Relaxed structures from a DFT study of the aqueous cleavage of the Si-N bond of Si(OH)3-N(SiH3)2 (a cluster model of silicon nitride) by HO2⁻ (keeping its O-O bond); 3 further explicit waters

They can include metastable forms and fragments. Learned potentials proposed many of the starting structures.

The reactants' complex (16 H, 1 N, 8 O and 3 Si atoms, charge -1, singlet), relaxed in B3LYP-D4 in a continuum of water:
28
pbc="F F F"
O 0.785 -0.183 1.216
Si -0.113 -1.252 0.439
O 0.775 -2.068 -0.697
O -0.798 -2.371 1.458
N -1.461 -0.569 -0.421
Si -2.729 0.268 0.425
Si -1.521 -0.669 -2.156
O 3.282 -0.171 0.494
O 3.121 -0.616 -0.872
O 0.76 2.286 0.252
O 0.105 0.499 3.704
O 2.141 1.612 -1.977
H 2.323 -0.18 0.839
H 1.652 -1.657 -0.878
H -0.234 -2.705 2.171
H -4.047 -0.391 0.23
H -2.858 1.671 -0.048
H -2.412 0.284 1.873
H -2.737 0.071 -2.587
H -1.633 -2.065 -2.648
H -0.343 -0.039 -2.803
H 2.813 0.215 -1.343
H 0.701 1.362 0.642
H -0.156 2.568 0.108
H 0.355 0.235 2.773
H -0.856 0.617 3.666
H 1.501 1.327 -2.648
H 1.586 1.92 -1.211

The products' complex (16 H, 1 N, 8 O and 3 Si atoms, charge -1, singlet), relaxed in B3LYP-D4 in a continuum of water:
28
pbc="F F F"
O -0.963 3.071 1.459
Si 0.059 1.92 0.857
O 1.499 2.682 0.719
O -0.498 1.162 -0.416
N -0.359 -1.617 0.281
Si -1.711 -2.665 -0.005
Si 1.295 -2.104 0.503
O 0.398 0.835 2.131
O -0.811 0.106 2.487
O 3.155 1.665 -1.168
O -3.1 0.715 -0.715
O 1.016 0.644 -2.496
H -1.91 2.932 1.308
H 2.145 2.326 0.053
H -2.124 0.889 -0.585
H -2.914 -2.188 0.722
H -1.342 -4.012 0.499
H -2.058 -2.772 -1.447
H 2.177 -0.994 0.081
H 1.572 -2.434 1.925
H 1.611 -3.317 -0.297
H -0.763 -0.657 1.852
H 3.56 2.363 -1.705
H 2.458 1.261 -1.748
H -0.445 -0.66 -0.119
H -3.399 0.355 0.132
H 0.409 0.813 -1.71
H 1.041 -0.319 -2.598

An intermediate (16 H, 1 N, 8 O and 3 Si atoms, charge -1, singlet), relaxed in B3LYP-D4 in a continuum of water:
28
pbc="F F F"
O 0.834 -1.794 1.885
Si 0.838 -0.478 0.743
O 2.477 -0.184 0.944
O -0.282 0.363 1.72
N 0.236 -1.442 -0.605
Si 0.711 -1.058 -2.23
Si -0.751 -2.826 -0.267
O 0.714 0.932 -0.477
O 1.638 2.034 -0.293
O 0.026 3.063 1.652
O -1.491 2.109 -1.476
O -2.834 0.709 0.55
H 1.543 -2.437 1.749
H 2.749 0.637 0.497
H -0.432 -0.081 2.568
H 2.121 -0.612 -2.328
H -0.16 -0.088 -2.944
H 0.62 -2.326 -3.013
H 0.011 -4.039 0.133
H -1.768 -2.546 0.776
H -1.487 -3.178 -1.513
H 1.166 2.585 0.385
H -0.165 2.107 1.818
H 0.48 3.373 2.449
H -0.669 1.662 -1.137
H -1.602 1.766 -2.375
H -2.529 1.218 -0.233
H -1.993 0.533 1.022

An intermediate (16 H, 1 N, 8 O and 3 Si atoms, charge -1, singlet), relaxed in B3LYP-D4 in a continuum of water:
28
pbc="F F F"
O -2.65 -1.297 0.487
Si -1.266 -0.279 0.573
O -0.398 -1.147 1.725
O -2.177 1.022 1.111
N 0.277 1.033 0.578
Si 1.326 0.995 2.018
Si -0.182 2.669 0.028
O -0.883 -0.635 -1.045
O 0.434 -0.282 -1.577
O 1.641 -2.99 0.917
O -0.179 1.154 -3.7
O 1.637 -2.57 -1.823
H -2.496 -2.151 0.06
H -0.92 -1.828 2.176
H -3.128 0.844 1.139
H 2.151 2.232 1.966
H 2.228 -0.17 1.975
H 0.517 1.049 3.251
H 1.039 3.3 -0.533
H -1.202 2.588 -1.036
H -0.637 3.471 1.182
H -0.763 1.856 -3.378
H 0.983 -2.324 1.201
H 1.656 -2.901 -0.065
H 0.048 0.615 -2.881
H 0.754 0.585 -0.274
H 1.043 -3.16 -2.309
H 1.148 -1.68 -1.765
